Relaxed surfaces of Cr2Ni8O11 (P-1)

Miller indices refer to the conventional cell with roughly a = 5.9 Å, b = 5.1 Å, c = 13.8 Å, alpha = 90.0°, beta = 90.0°, gamma = 73.2°. A slab's termination, or an adsorbate's site, needn't be the most stable one. Unless it was free, the lattice is the bulk crystal's, which may come from another functional.

A (101) slab (16 Cr, 64 Ni and 88 O atoms), relaxed in r2SCAN+U:
168
Lattice="10.2443 0 0 1.7855 14.9086 0 0 0 24.4965" pbc="T T F"
O 2.317 0.151 7.238
O 7.439 0.151 7.238
Ni 3.323 7.621 7.356
Ni 8.446 7.621 7.356
O 3.203 3.136 7.479
O 8.325 3.136 7.479
O 4.021 5.918 7.706
O 9.143 5.918 7.706
Ni 4.882 13.451 7.689
Ni 10.004 13.451 7.689
Ni 3.766 1.31 7.804
Ni 8.888 1.31 7.804
O 4.801 8.664 7.9
O 9.923 8.664 7.9
Cr 4.655 4.069 8.082
Cr 9.777 4.069 8.082
O 5.723 11.681 8.165
O 10.845 11.681 8.165
Ni 5.619 6.87 8.421
Ni 10.741 6.87 8.421
Ni 1.193 9.805 8.517
Ni 6.315 9.805 8.517
O 6.508 14.28 8.464
O 11.63 14.28 8.464
O 0.348 2.317 8.648
O 5.47 2.317 8.648
Ni 1.28 0.456 8.885
Ni 6.402 0.456 8.885
O 1.274 5.091 8.875
O 6.396 5.091 8.875
O 2.171 7.974 8.884
O 7.293 7.974 8.884
Cr 2.161 12.555 8.882
Cr 7.284 12.555 8.882
Ni 2.13 3.248 9.168
Ni 7.252 3.248 9.168
O 2.903 10.743 9.371
O 8.025 10.743 9.371
O 3.869 13.445 9.526
O 8.991 13.445 9.526
Ni 3.013 5.939 9.551
Ni 8.136 5.939 9.551
Ni 3.872 8.91 9.706
Ni 8.995 8.91 9.706
O 3.024 1.411 9.768
O 8.146 1.411 9.768
O 3.957 4.154 9.874
O 9.079 4.154 9.874
Ni 4.727 11.675 10.001
Ni 9.85 11.675 10.001
O 4.708 7.055 10.249
O 9.83 7.055 10.249
Ni 5.61 14.467 10.317
Ni 10.732 14.467 10.317
Cr 4.667 2.37 10.482
Cr 9.79 2.37 10.482
O 5.606 9.847 10.481
O 10.728 9.847 10.481
O 6.546 12.581 10.637
O 11.668 12.581 10.637
Ni 5.6 5.145 10.736
Ni 10.722 5.145 10.736
O 0.406 0.574 10.902
O 5.528 0.574 10.902
Ni 1.31 8.012 10.917
Ni 6.432 8.012 10.917
O 1.154 3.264 11.115
O 6.277 3.264 11.115
Cr 2.141 10.821 11.233
Cr 7.263 10.821 11.233
O 2.143 6.284 11.418
O 7.265 6.284 11.418
Ni 3.083 13.627 11.479
Ni 8.205 13.627 11.479
Ni 2.148 1.576 11.639
Ni 7.27 1.576 11.639
O 3.01 9.016 11.62
O 8.132 9.016 11.62
O 3.758 11.692 11.83
O 8.88 11.692 11.83
Ni 3.895 7.088 12.107
Ni 9.017 7.088 12.107
O 4.704 14.681 12.142
O 9.826 14.681 12.142
O 3.941 2.385 12.355
O 9.064 2.385 12.355
Ni 4.751 9.978 12.39
Ni 9.873 9.978 12.39
O 4.887 5.374 12.667
O 10.009 5.374 12.667
Ni 4.712 0.581 12.858
Ni 9.834 0.581 12.858
O 5.636 8.049 12.876
O 10.758 8.049 12.876
Ni 0.44 3.439 13.018
Ni 5.563 3.439 13.018
O 1.38 10.781 13.078
O 6.502 10.781 13.078
Cr 1.382 6.245 13.263
Cr 6.505 6.245 13.263
O 2.369 13.802 13.381
O 7.491 13.802 13.381
O 1.332 1.583 13.595
O 6.454 1.583 13.595
Ni 2.213 9.054 13.58
Ni 7.336 9.054 13.58
Ni 3.045 11.921 13.76
Ni 8.168 11.921 13.76
O 2.1 4.485 13.86
O 7.222 4.485 13.86
O 3.04 7.218 14.016
O 8.162 7.218 14.016
Cr 3.978 14.696 14.015
Cr 9.1 14.696 14.015
Ni 3.035 2.599 14.18
Ni 8.157 2.599 14.18
O 3.937 10.011 14.248
O 9.059 10.011 14.248
Ni 3.918 5.391 14.496
Ni 9.04 5.391 14.496
O 4.688 12.912 14.623
O 9.81 12.912 14.623
O 3.836 0.747 14.728
O 8.958 0.747 14.728
Ni 4.773 8.155 14.791
Ni 9.895 8.155 14.791
Ni 5.632 11.127 14.946
Ni 10.754 11.127 14.946
O 4.776 3.621 14.97
O 9.899 3.621 14.97
O 5.742 6.323 15.126
O 10.865 6.323 15.126
Ni 6.516 13.818 15.328
Ni 11.638 13.818 15.328
Ni 0.458 1.702 15.611
Ni 5.58 1.702 15.611
Cr 1.362 4.51 15.615
Cr 6.484 4.51 15.615
O 1.352 9.092 15.613
O 6.474 9.092 15.613
O 2.249 11.975 15.621
O 7.372 11.975 15.621
O 3.175 14.749 15.849
O 8.298 14.749 15.849
O 2.137 2.786 16.033
O 7.259 2.786 16.033
Ni 2.33 7.261 15.979
Ni 7.452 7.261 15.979
Ni 3.026 10.196 16.075
Ni 8.148 10.196 16.075
O 2.922 5.384 16.331
O 8.044 5.384 16.331
Cr 3.99 12.996 16.414
Cr 9.112 12.996 16.414
O 3.844 8.401 16.597
O 8.967 8.401 16.597
Ni 3.094 0.848 16.693
Ni 8.216 0.848 16.693
Ni 3.763 3.615 16.807
Ni 8.885 3.615 16.807
O 4.624 11.148 16.791
O 9.746 11.148 16.791
O 5.442 13.93 17.018
O 10.564 13.93 17.018
Ni 5.322 9.445 17.141
Ni 10.444 9.445 17.141
O 4.543 2.006 17.258
O 9.665 2.006 17.258

A (101) slab (16 Cr, 64 Ni and 88 O atoms), relaxed in r2SCAN+U:
168
Lattice="10.2443 0 0 1.7855 14.9086 0 0 0 25.0063" pbc="T T F"
Ni 2.267 4.746 7.373
O 2.351 0.149 7.492
O 7.44 0.147 7.504
Ni 3.303 7.7 7.64
O 8.275 3.103 7.743
O 3.213 3.161 7.676
O 3.827 5.849 7.799
O 9.104 5.815 7.946
Ni 4.897 13.423 7.95
Ni 10.01 13.44 7.948
Ni 3.803 1.256 8.085
Ni 8.898 1.294 8.07
O 4.825 8.64 8.162
O 10.012 8.756 8.172
Cr 9.687 4.101 8.292
Cr 4.768 4.089 8.392
O 5.74 11.668 8.427
O 10.855 11.707 8.437
Ni 10.538 6.966 8.501
Ni 5.678 6.923 8.663
O 6.508 14.302 8.722
O 11.634 14.284 8.722
Ni 1.204 9.801 8.787
Ni 6.374 9.752 8.802
O 0.367 2.278 8.908
O 5.45 2.328 8.89
O 1.305 5.056 8.979
Ni 1.282 0.434 9.134
O 6.331 5.09 9.086
Cr 2.168 12.548 9.148
Cr 7.29 12.542 9.139
Ni 6.422 0.436 9.157
O 2.211 7.896 9.207
O 7.231 7.95 9.332
Ni 2.116 3.181 9.526
Ni 7.269 3.258 9.46
O 2.924 10.753 9.642
O 8.031 10.762 9.629
Ni 8.132 6.056 9.688
Ni 2.993 6.009 9.845
Ni 8.969 8.877 9.83
O 3.887 13.452 9.783
O 8.997 13.452 9.794
O 3.034 1.415 10.022
O 8.143 1.414 10.032
Ni 3.887 8.911 9.989
O 9.091 4.149 10.123
O 3.925 4.153 10.099
Ni 4.74 11.668 10.266
Ni 9.855 11.659 10.259
O 4.683 7.013 10.477
O 9.856 7.008 10.467
Ni 5.616 14.449 10.581
Ni 10.74 14.455 10.574
Cr 4.668 2.368 10.75
Cr 9.792 2.37 10.723
O 5.596 9.869 10.756
O 10.753 9.869 10.767
O 6.558 12.592 10.895
O 11.682 12.592 10.904
Ni 5.606 5.172 11.001
Ni 10.69 5.165 10.969
Ni 1.293 8.014 11.148
O 0.41 0.57 11.171
O 5.53 0.585 11.157
Ni 6.438 8.014 11.186
O 1.158 3.279 11.355
O 6.274 3.272 11.357
Cr 2.153 10.818 11.496
Cr 7.272 10.808 11.495
O 2.116 6.271 11.657
O 7.255 6.26 11.671
Ni 3.09 13.613 11.739
Ni 8.208 13.612 11.735
Ni 2.143 1.564 11.907
Ni 7.271 1.578 11.897
O 3.017 9.017 11.889
O 8.157 9.023 11.868
O 3.769 11.702 12.108
O 8.887 11.697 12.093
Ni 9.006 7.085 12.323
Ni 3.891 7.1 12.375
O 4.705 14.679 12.403
O 9.826 14.681 12.406
O 3.941 2.385 12.601
O 9.062 2.386 12.604
Ni 9.877 9.966 12.631
Ni 4.761 9.981 12.683
O 4.88 5.369 12.913
O 9.998 5.363 12.898
Ni 4.71 0.579 13.11
Ni 9.839 0.593 13.099
O 5.61 8.043 13.138
O 10.751 8.048 13.118
Ni 0.433 3.453 13.268
Ni 5.559 3.454 13.271
O 1.407 10.795 13.349
O 6.513 10.806 13.335
Cr 1.37 6.248 13.511
Cr 6.496 6.258 13.512
O 7.494 13.794 13.649
O 2.365 13.787 13.651
O 1.327 1.587 13.836
O 6.452 1.572 13.85
Ni 7.329 9.051 13.82
Ni 2.23 9.052 13.858
Ni 3.077 11.9 14.037
Ni 8.161 11.894 14.005
O 2.085 4.474 14.102
O 7.21 4.473 14.112
O 3.015 7.196 14.24
O 8.172 7.197 14.25
Cr 3.975 14.696 14.284
Cr 9.1 14.698 14.257
Ni 3.027 2.61 14.432
Ni 8.151 2.617 14.425
O 3.911 10.058 14.54
O 9.084 10.052 14.529
Ni 3.912 5.407 14.747
Ni 9.027 5.398 14.74
O 4.676 12.917 14.884
O 9.843 12.913 14.908
O 3.839 0.743 14.974
O 8.948 0.742 14.984
Ni 9.88 8.155 15.018
O 4.77 3.614 15.212
O 9.88 3.613 15.223
Ni 4.798 8.189 15.176
Ni 10.774 11.057 15.161
Ni 5.635 11.01 15.318
O 5.736 6.303 15.378
O 10.843 6.313 15.365
Ni 6.499 13.808 15.546
Ni 11.651 13.885 15.48
O 6.537 9.116 15.674
Ni 5.559 1.721 15.849
O 1.312 9.17 15.799
Ni 0.455 1.724 15.872
Cr 1.355 4.517 15.859
Cr 6.477 4.524 15.868
O 7.436 11.976 15.921
O 2.218 12.01 16.027
O 8.318 14.738 16.117
O 3.156 14.787 16.099
Ni 2.319 7.265 16.219
Ni 7.393 7.313 16.205
O 2.133 2.782 16.284
O 7.259 2.763 16.284
Ni 8.089 10.142 16.344
Ni 3.23 10.1 16.505
O 2.912 5.359 16.569
O 8.027 5.398 16.58
Cr 9 12.977 16.615
Cr 4.08 12.965 16.714
O 3.755 8.31 16.834
O 8.942 8.426 16.844
Ni 3.084 0.863 16.936
Ni 8.179 0.901 16.921
Ni 3.757 3.626 17.058
Ni 8.87 3.642 17.057
O 4.663 11.251 17.06
O 9.94 11.217 17.208
O 10.555 13.905 17.33
O 5.492 13.962 17.263
Ni 10.464 9.366 17.366
O 4.542 2.01 17.503
O 9.631 2.008 17.515
Ni 11.5 12.32 17.633

A (001) slab (8 Cr, 32 Ni and 44 O atoms), relaxed in r2SCAN+U:
84
Lattice="5.9169 0 0 -2.9087 9.7926 0 0 0 28.0985" pbc="T T F"
Ni 1.566 0.489 7.295
Ni 3.071 5.385 7.295
O 0.07 1.46 7.923
O 2.974 1.559 7.852
O 1.574 6.356 7.923
O -1.439 6.456 7.852
Ni 4.481 2.688 8.483
Ni 0.068 7.585 8.483
Ni 1.532 2.756 8.562
Ni 3.036 7.652 8.562
O 3.008 4.145 8.771
O -1.405 9.041 8.771
O 0.06 4.02 9.102
O 1.564 8.917 9.102
Cr 0.028 0.444 9.644
Cr 1.532 5.34 9.644
Ni 3.006 0.495 9.658
Ni -1.407 5.391 9.658
O 1.411 1.679 10.274
O 4.588 1.708 10.297
O 0.176 6.604 10.297
O 2.915 6.575 10.274
Ni 0.055 3.158 10.936
Ni 1.559 8.054 10.936
O 1.441 4.609 11.541
O 2.945 9.505 11.541
O -1.309 4.609 11.583
O 0.196 9.505 11.583
Ni 1.553 0.921 12.149
Ni 3.057 5.818 12.149
Cr 4.456 0.984 12.17
Cr 0.043 5.88 12.17
O 0.038 2.24 12.798
O 1.542 7.136 12.798
O 3.025 2.181 12.888
O -1.388 7.077 12.888
Ni 1.576 3.583 13.357
Ni 4.47 3.603 13.365
Ni 0.057 8.5 13.365
Ni 3.08 8.479 13.357
O 4.513 0.061 13.991
O 0.1 4.957 13.991
O 1.49 0.013 14.108
O 2.994 4.91 14.108
Ni 0.014 1.388 14.742
Ni 3.037 1.367 14.733
Ni -1.376 6.264 14.733
Ni 1.518 6.284 14.742
O 4.482 2.79 15.211
O 0.069 7.686 15.211
O 1.552 2.73 15.301
O 3.056 7.627 15.301
Ni 0.037 4.049 15.95
Cr 3.051 3.987 15.928
Cr -1.362 8.883 15.928
Ni 1.541 8.946 15.95
O 2.898 0.361 16.516
O -1.515 5.258 16.516
O 0.149 0.361 16.558
O 1.653 5.258 16.558
Ni 1.534 1.813 17.162
Ni 3.038 6.709 17.162
O 0.179 3.291 17.824
O 2.918 3.263 17.802
O -1.495 8.159 17.802
O 1.683 8.188 17.824
Ni 4.5 4.476 18.44
Ni 0.088 9.372 18.441
Cr 1.562 4.526 18.455
Cr 3.066 9.423 18.455
O 1.53 0.95 18.996
O 3.034 5.846 18.996
O 4.499 0.825 19.328
O 0.086 5.722 19.328
Ni 0.057 2.215 19.537
Ni 1.561 7.111 19.537
Ni 3.026 2.282 19.615
Ni -1.387 7.178 19.615
O 4.533 3.411 20.247
O 1.519 3.511 20.176
O 0.12 8.307 20.247
O 3.023 8.407 20.176
Ni 0.023 4.482 20.804
Ni 1.527 9.378 20.804

A (100) slab (16 Cr, 64 Ni and 88 O atoms), relaxed in r2SCAN+U:
168
Lattice="10.2443 0 0 0.0481 13.7817 0 0 0 25.2744" pbc="T T F"
O 3.962 11.455 7.221
O 9.084 11.455 7.221
Ni 3.811 4.741 7.289
Ni 8.933 4.741 7.289
O 3.011 6.467 7.424
O 8.133 6.467 7.424
Ni 3.154 13.179 7.444
Ni 8.277 13.179 7.444
O 2.355 1.103 7.643
O 7.477 1.103 7.643
Ni 2.241 8.277 7.754
Ni 7.363 8.277 7.754
O 1.302 9.995 8.044
O 6.424 9.995 8.044
Cr 0.412 11.824 8.132
Cr 5.534 11.824 8.132
O 0.332 5.134 8.187
O 5.454 5.134 8.187
Ni 4.653 6.955 8.47
Ni 9.776 6.955 8.47
O 4.796 13.665 8.495
O 9.918 13.665 8.495
Ni 3.821 1.818 8.634
Ni 8.943 1.818 8.634
O 3.863 8.758 8.795
O 8.986 8.758 8.795
O 3.147 3.807 8.857
O 8.27 3.807 8.857
Ni 3.049 10.664 8.871
Ni 8.172 10.664 8.871
Ni 2.092 5.649 9.08
Ni 7.214 5.649 9.08
O 2.151 12.498 9.16
O 7.273 12.498 9.16
Ni 1.3 0.67 9.273
Ni 6.422 0.67 9.273
O 1.266 7.573 9.394
O 6.388 7.573 9.394
Cr 0.425 9.419 9.721
Cr 5.547 9.419 9.721
O 0.329 2.508 9.765
O 5.451 2.508 9.765
O 4.856 11.267 9.83
O 9.978 11.267 9.83
Cr 4.738 4.369 9.882
Cr 9.86 4.369 9.882
O 3.858 6.193 10.213
O 8.98 6.193 10.213
Ni 3.891 13.088 10.252
Ni 9.013 13.088 10.252
O 3.021 1.28 10.463
O 8.143 1.28 10.463
Ni 3.029 8.202 10.541
Ni 8.151 8.202 10.541
Ni 2.126 3.113 10.671
Ni 7.248 3.113 10.671
O 2.034 9.981 10.661
O 7.156 9.981 10.661
O 1.277 4.992 10.894
O 6.399 4.992 10.894
Ni 1.364 11.893 10.999
Ni 6.486 11.893 10.999
O 0.406 0.057 11.212
O 5.528 0.057 11.212
Ni 0.468 6.874 11.243
Ni 5.59 6.874 11.243
Cr 4.658 1.872 11.5
Cr 9.78 1.872 11.5
O 4.804 8.688 11.461
O 9.926 8.688 11.461
O 3.911 3.748 11.567
O 9.033 3.748 11.567
Ni 3.01 5.572 12.021
Ni 8.132 5.572 12.021
O 2.974 12.62 12.044
O 8.097 12.62 12.044
Ni 2.143 0.686 12.27
Ni 7.265 0.686 12.27
O 2.188 7.519 12.265
O 7.31 7.519 12.265
O 1.152 2.471 12.407
O 6.274 2.471 12.407
Ni 1.325 9.45 12.497
Ni 6.447 9.45 12.497
Ni 0.46 4.344 12.777
Ni 5.582 4.344 12.777
O 0.634 11.323 12.868
O 5.756 11.323 12.868
O 4.72 6.275 13.01
O 9.842 6.275 13.01
Ni 4.765 13.108 13.004
Ni 9.887 13.108 13.004
O 3.933 1.174 13.23
O 9.055 1.174 13.23
Ni 3.897 8.222 13.253
Ni 9.02 8.222 13.253
O 2.997 10.046 13.708
O 8.119 10.046 13.708
O 2.104 5.106 13.814
O 7.226 5.106 13.814
Cr 2.25 11.922 13.774
Cr 7.372 11.922 13.774
Ni 1.318 6.92 14.031
Ni 6.44 6.92 14.031
O 1.379 13.737 14.063
O 6.501 13.737 14.063
Ni 0.421 1.901 14.275
Ni 5.543 1.901 14.275
O 0.509 8.802 14.381
O 5.631 8.802 14.381
O 4.874 3.813 14.613
O 9.996 3.813 14.613
Ni 4.782 10.681 14.604
Ni 9.904 10.681 14.604
Ni 3.879 5.592 14.734
Ni 9.001 5.592 14.734
O 3.886 12.514 14.812
O 9.009 12.514 14.812
Ni 3.017 0.706 15.023
Ni 8.139 0.706 15.023
O 3.049 7.601 15.061
O 8.172 7.601 15.061
O 2.051 2.527 15.444
O 7.174 2.527 15.444
Cr 2.17 9.425 15.393
Cr 7.292 9.425 15.393
O 1.456 11.286 15.509
O 6.579 11.286 15.509
Cr 1.36 4.375 15.554
Cr 6.483 4.375 15.554
O 0.52 6.221 15.88
O 5.642 6.221 15.88
Ni 0.485 13.124 16.001
Ni 5.607 13.124 16.001
O 4.757 1.296 16.114
O 9.879 1.296 16.114
Ni 4.815 8.145 16.194
Ni 9.938 8.145 16.194
Ni 3.858 3.13 16.404
Ni 8.98 3.13 16.404
O 3.76 9.987 16.418
O 8.882 9.987 16.418
O 3.044 5.036 16.479
O 8.166 5.036 16.479
Ni 3.086 11.976 16.641
Ni 8.209 11.976 16.641
O 2.112 0.129 16.779
O 7.234 0.129 16.779
Ni 2.254 6.839 16.804
Ni 7.376 6.839 16.804
Cr 1.373 1.97 17.142
Cr 6.495 1.97 17.142
O 1.454 8.66 17.087
O 6.576 8.66 17.087
O 0.483 3.799 17.23
O 5.606 3.799 17.23
Ni 4.667 5.517 17.521
Ni 9.789 5.517 17.521
O 4.553 12.691 17.632
O 9.675 12.691 17.632
Ni 3.753 0.615 17.831
Ni 8.875 0.615 17.831
O 3.897 7.327 17.85
O 9.019 7.327 17.85
Ni 3.096 9.053 17.985
Ni 8.219 9.053 17.985
O 2.946 2.339 18.054
O 8.068 2.339 18.054

A (010) slab (16 Cr, 64 Ni and 88 O atoms), relaxed in r2SCAN+U:
168
Lattice="5.9169 0 0 -0.0428 13.7817 0 0 0 34.3439" pbc="T T F"
O 4.531 1.462 7.364
Ni 1.538 8.333 7.434
Ni 4.374 8.305 7.433
O 2.935 12.596 7.778
Ni 4.409 3.165 8.201
O 4.469 10.028 8.218
O 1.415 10.061 8.219
Ni 3.085 0.647 8.429
O 2.948 7.57 8.437
O 0.003 7.692 8.422
Ni 5.826 0.802 8.534
Cr 1.577 11.924 8.842
Ni 4.333 11.869 8.938
O 4.472 4.902 9.072
O 1.431 5.006 9.142
Cr 5.872 9.468 9.438
O 3.049 2.423 9.518
Ni 2.976 9.457 9.485
O 5.84 2.51 9.561
O 1.341 13.778 9.644
Ni 4.415 6.784 9.744
Ni 1.484 6.823 9.769
O 4.473 0.034 9.882
O 0.042 11.346 10.087
Cr 0.05 4.409 10.193
O 2.785 11.369 10.214
Ni 2.919 4.355 10.278
O 4.475 8.631 10.621
Ni 1.517 1.91 10.737
O 1.426 8.781 10.699
Cr 4.408 1.909 10.83
O 5.894 6.218 11.151
O 2.956 6.288 11.171
Ni 2.955 13.118 11.178
Ni 5.858 13.103 11.165
O 4.549 3.732 11.544
O 1.359 3.786 11.551
Ni 1.419 10.649 11.618
O 0.001 1.239 12.044
O 2.974 1.154 11.984
Ni 5.88 8.143 12.042
Ni 2.991 8.177 12.032
Ni 1.51 5.598 12.483
Ni 4.394 5.567 12.497
O 1.459 12.523 12.501
O 4.398 12.617 12.573
Ni 0.017 3.13 12.953
O 0.093 9.975 13.042
O 2.823 10.02 13.042
Ni 1.528 0.688 13.39
Ni 4.433 0.672 13.409
O 4.431 7.51 13.368
O 1.489 7.574 13.394
O 0.031 4.992 13.849
Cr 2.962 11.885 13.767
Ni 5.863 11.872 13.829
O 2.932 5.091 13.896
Cr 1.437 9.396 14.325
Ni 4.458 9.412 14.268
O 4.571 2.441 14.411
O 1.399 2.483 14.417
Ni -0.009 6.86 14.712
Ni 2.976 6.896 14.73
O 2.907 13.712 14.699
O 0.057 0.037 14.751
O 1.566 11.27 15.035
O 4.307 11.308 15.04
Cr 1.526 4.358 15.114
Ni 4.421 4.34 15.169
O 0.034 8.67 15.549
Ni 3.017 1.887 15.627
O 2.933 8.776 15.599
Cr 0.001 1.871 15.686
O 1.479 6.185 16.054
O 4.452 6.248 16.078
Ni 1.433 13.075 16.072
Ni 4.452 13.082 16.052
O 0.136 3.738 16.394
O 2.866 3.783 16.398
Ni 2.949 10.631 16.499
O 4.484 1.141 16.877
O 1.504 1.242 16.94
Ni 4.489 8.183 16.94
Ni 1.46 8.153 16.955
Ni 3.009 5.589 17.389
Ni 5.897 5.56 17.404
O 2.965 12.501 17.404
O -0.015 12.602 17.467
Ni 1.52 3.112 17.845
O 1.603 9.959 17.946
O 4.334 10.004 17.95
Ni 0.017 0.661 18.291
Ni 3.036 0.667 18.272
O 0.017 7.494 18.266
O 2.99 7.557 18.289
O 1.537 4.966 18.745
Ni 1.453 11.856 18.717
Cr 4.468 11.872 18.657
O 4.436 5.072 18.794
Ni 0.049 9.402 19.175
Cr 2.943 9.384 19.23
O 0.162 2.434 19.304
O 2.904 2.472 19.309
O 1.562 0.031 19.644
Ni 1.493 6.846 19.614
Ni 4.479 6.882 19.632
O 4.412 13.705 19.593
O 3.07 11.26 19.926
O 5.815 11.302 19.932
Cr 3.032 4.346 20.019
Ni 0.011 4.33 20.075
O 1.537 8.651 20.448
Ni 4.523 1.87 20.515
O 4.438 8.75 20.494
Cr 1.507 1.857 20.577
O 2.98 6.168 20.95
Ni 0.036 13.07 20.935
O 0.039 6.232 20.976
Ni 2.941 13.055 20.954
O 1.646 3.722 21.302
O 4.377 3.768 21.302
Ni 4.452 10.612 21.391
O 0.071 1.126 21.77
O 3.011 1.22 21.843
Ni 0.076 8.175 21.847
Ni 2.959 8.145 21.861
Ni 1.478 5.565 22.312
Ni 4.507 5.599 22.302
O 4.468 12.504 22.299
O 1.495 12.589 22.359
Ni 3.051 3.093 22.726
O 3.109 9.957 22.792
O 5.838 10.01 22.798
Ni 1.515 0.624 23.166
Ni 4.528 0.64 23.179
O 1.514 7.454 23.172
O 4.493 7.523 23.193
Cr 0.061 11.834 23.513
O 3.044 4.962 23.646
Ni 2.952 11.832 23.606
O -0.004 5.111 23.724
O 1.685 2.373 24.131
Cr 4.419 9.334 24.15
Ni 1.551 9.388 24.067
O 4.428 2.396 24.256
O -0.004 13.709 24.462
Ni 2.985 6.92 24.574
Ni 0.056 6.96 24.6
O 3.085 13.746 24.699
O 4.546 11.233 24.782
O 1.42 11.32 24.826
Ni 1.495 4.286 24.861
Cr 4.515 4.273 24.905
O 3.038 8.735 25.203
O -0.002 8.84 25.273
Ni 0.137 1.873 25.405
Cr 2.893 1.818 25.502
Ni 4.559 12.94 25.809
O 4.468 6.051 25.922
O 1.523 6.171 25.914
Ni 1.383 13.095 25.915
O 0.001 3.714 26.127
O 3.056 3.681 26.126
Ni 0.059 10.577 26.142
O 1.534 1.146 26.566
Ni 0.091 5.437 26.911
Ni 2.938 5.409 26.909
O 5.853 12.28 26.979

A (010) slab (16 Cr, 64 Ni and 88 O atoms), relaxed in r2SCAN+U:
168
Lattice="5.9169 0 0 -0.0428 13.7817 0 0 0 34.3439" pbc="T T F"
O 4.526 1.453 7.366
Ni 1.643 8.344 7.394
Ni 4.28 8.312 7.395
O 2.941 12.592 7.782
Ni 4.403 3.144 8.199
O 4.471 10.024 8.225
O 1.426 10.062 8.225
Ni 3.082 0.634 8.432
O 0.01 7.708 8.412
Ni 5.827 0.792 8.534
O 2.949 7.536 8.514
Cr 1.582 11.908 8.841
Ni 4.337 11.852 8.935
O 4.491 4.879 9.097
O 1.415 4.985 9.163
Cr 5.88 9.449 9.408
O 3.049 2.44 9.529
Ni 2.984 9.452 9.493
O 1.388 0.006 9.644
O 5.845 2.519 9.552
Ni 4.431 6.802 9.736
Ni 1.471 6.845 9.754
O 4.474 0.047 9.886
O 0.049 11.347 10.087
Cr 0.06 4.416 10.167
O 2.79 11.373 10.22
Ni 2.929 4.349 10.308
O 4.482 8.632 10.636
Ni 1.515 1.899 10.735
O 1.433 8.778 10.712
Cr 4.414 1.906 10.83
O -0.017 6.202 11.137
O 2.954 6.263 11.168
Ni 2.957 13.118 11.177
Ni 5.859 13.094 11.16
O 4.566 3.74 11.537
O 1.334 3.786 11.541
Ni 1.416 10.647 11.611
O 0.003 1.242 12.041
O 2.978 1.16 11.982
Ni 2.993 8.174 12.025
Ni 5.882 8.152 12.039
Ni 1.508 5.605 12.485
Ni 4.398 5.574 12.498
O 1.46 12.526 12.502
O 4.399 12.618 12.574
Ni 0.014 3.128 12.96
O 0.093 9.977 13.045
O 2.824 10.02 13.043
Ni 1.529 0.686 13.39
Ni 4.434 0.671 13.409
O 4.433 7.507 13.366
O 1.49 7.572 13.394
O 0.031 4.992 13.849
Cr 2.963 11.884 13.765
Ni 5.865 11.872 13.828
O 2.932 5.089 13.893
Cr 1.439 9.397 14.324
Ni 4.458 9.413 14.267
O 4.571 2.441 14.411
O 1.398 2.483 14.415
Ni -0.009 6.861 14.712
Ni 2.977 6.897 14.729
O 2.908 13.713 14.699
O 0.057 0.038 14.751
O 1.567 11.27 15.036
O 4.308 11.309 15.04
Cr 1.526 4.359 15.114
Ni 4.42 4.341 15.17
Ni 3.016 1.886 15.627
O 0.034 8.671 15.55
O 2.934 8.775 15.6
Cr 0.001 1.871 15.687
O 1.48 6.184 16.054
O 4.452 6.248 16.077
Ni 1.434 13.074 16.071
Ni 4.452 13.081 16.052
O 0.135 3.739 16.394
O 2.866 3.783 16.398
Ni 2.95 10.631 16.498
O 4.484 1.141 16.876
O 1.504 1.242 16.939
Ni 4.49 8.183 16.939
Ni 1.46 8.154 16.954
Ni 3.009 5.589 17.39
Ni 5.897 5.56 17.405
O 2.965 12.501 17.405
O -0.015 12.601 17.467
Ni 1.519 3.112 17.846
O 1.603 9.96 17.946
O 4.334 10.004 17.95
Ni 0.017 0.661 18.292
Ni 3.036 0.668 18.272
O 0.017 7.495 18.267
O 2.99 7.558 18.29
O 1.536 4.967 18.744
Ni 1.453 11.856 18.717
Cr 4.468 11.872 18.657
O 4.435 5.072 18.794
Ni 0.049 9.401 19.174
Cr 2.943 9.383 19.229
O 0.161 2.434 19.304
O 2.902 2.472 19.308
O 1.562 0.029 19.645
Ni 1.493 6.846 19.615
Ni 4.478 6.881 19.632
O 4.412 13.704 19.593
O 3.071 11.259 19.929
O 5.816 11.301 19.933
Cr 3.031 4.346 20.02
Ni 0.011 4.33 20.077
Ni 4.522 1.87 20.516
O 1.538 8.653 20.451
O 4.438 8.751 20.495
Cr 1.506 1.858 20.579
Ni 0.035 13.071 20.935
O 0.036 6.235 20.978
O 2.979 6.17 20.95
Ni 2.94 13.057 20.954
O 1.646 3.723 21.301
O 4.376 3.766 21.299
Ni 4.456 10.615 21.384
O 0.07 1.124 21.77
O 3.009 1.216 21.842
Ni 0.071 8.168 21.846
Ni 2.962 8.138 21.859
Ni 1.476 5.568 22.319
Ni 4.504 5.591 22.305
O 4.467 12.5 22.302
O 1.491 12.583 22.362
Ni 3.053 3.095 22.733
O 3.134 9.956 22.802
O 5.821 10.003 22.807
Ni 1.513 0.624 23.167
Ni 4.527 0.647 23.183
O 1.516 7.479 23.176
O 4.487 7.54 23.206
Cr 0.055 11.836 23.514
O 3.037 4.964 23.633
Ni 2.954 11.843 23.609
O -0.012 5.111 23.709
Ni 1.54 9.393 24.037
O 1.68 2.369 24.124
Cr 4.41 9.327 24.175
O 4.421 2.395 24.257
O -0.005 13.695 24.458
Ni 0.039 6.941 24.608
Ni 2.998 6.898 24.589
O 3.081 13.736 24.7
O 4.541 11.223 24.791
O 1.42 11.303 24.815
Ni 1.486 4.29 24.851
Cr 4.507 4.292 24.935
O 3.054 8.757 25.181
O -0.021 8.863 25.248
Ni 0.132 1.89 25.408
Cr 2.887 1.833 25.503
O 1.521 6.205 25.832
Ni 4.559 12.949 25.81
O 4.46 6.035 25.932
Ni 1.387 13.107 25.912
O -0.001 3.719 26.119
O 3.044 3.681 26.119
Ni 0.066 10.597 26.145
O 1.528 1.15 26.562
Ni 0.186 5.431 26.946
Ni 2.83 5.398 26.948
O 5.86 12.289 26.978
